Relaxed structures: Pnma NaMgF3(001) on Fm-3m CaF2(110)

1 cell of NaMgF3(001) on 2 of CaF2(110), with [100] along [001]; the film is strained by +1.6% and −0.3% in the plane and −0.4% along its normal. The learned potential PET-MAD placed the film on the substrate, for up to three pairs of terminations. DFT then relaxed up to 6 Å on each side of the interface, with the rest of the substrate held and the rest of the film rigid, and the same atoms of each slab alone.

The strained slab of Pnma NaMgF3(001) alone (42 F, 14 Mg and 14 Na atoms), relaxed in r2SCAN+rVV10:
70
Lattice="0 5.4269 0 -7.6747 0 0 0 0 30.72" pbc="T T F"
F -7.592 5.341 6.543
F -3.916 5.341 6.543
F -1.916 1.864 6.927
Na -1.917 4.336 7.076
Na -5.754 4.311 7.304
Mg -3.775 1.54 7.49
Mg -0.056 1.54 7.49
F -5.753 1.898 7.516
F -3.567 3.264 8.435
F -0.264 3.263 8.436
F -3.52 0.639 9.162
F -0.31 0.638 9.163
F -5.752 4.555 9.579
Na -5.75 1.379 10.146
Na -1.914 1.932 10.067
Mg -7.668 4.354 10.071
Mg -3.836 4.354 10.07
F -1.915 4.17 10.538
F -7.289 2.733 11.135
F -4.214 2.735 11.136
F -7.3 5.419 11.702
F -4.204 5.421 11.701
F -1.915 1.463 12.239
Mg -7.669 1.627 12.734
Mg -3.832 1.627 12.734
Na -5.75 4.047 12.658
Na -1.914 4.636 12.812
F -5.749 1.789 13.228
F -3.447 3.244 13.777
F -0.378 3.245 13.776
F -3.45 0.532 14.318
F -0.377 0.532 14.317
F -5.749 4.5 14.867
Na -1.913 1.922 15.282
Na -5.75 1.333 15.435
Mg -7.67 4.341 15.36
Mg -3.832 4.341 15.359
F -1.915 4.18 15.854
F -7.29 2.723 16.401
F -4.217 2.726 16.403
F -7.289 0.01 16.942
F -4.218 0.012 16.94
F -1.915 1.463 17.489
Na -5.75 4.047 17.908
Mg -7.669 1.627 17.984
Mg -3.832 1.627 17.984
Na -1.914 4.636 18.062
F -5.749 1.789 18.477
F -3.447 3.244 19.027
F -0.378 3.245 19.026
F -3.457 0.51 19.578
F -0.371 0.509 19.577
F -5.75 4.498 20.183
Na -5.749 1.315 20.65
Na -1.912 1.873 20.565
Mg -7.673 4.32 20.646
Mg -3.826 4.32 20.646
F -1.913 4.121 21.138
F -7.358 2.609 21.554
F -4.145 2.612 21.558
F -7.412 5.404 22.286
F -4.089 5.405 22.286
F -1.912 1.345 23.226
Mg -7.611 1.707 23.222
Mg -3.889 1.706 23.224
Na -1.915 4.365 23.41
Na -5.751 4.33 23.632
F -5.75 1.373 23.79
F -3.752 3.329 24.181
F -0.073 3.331 24.181
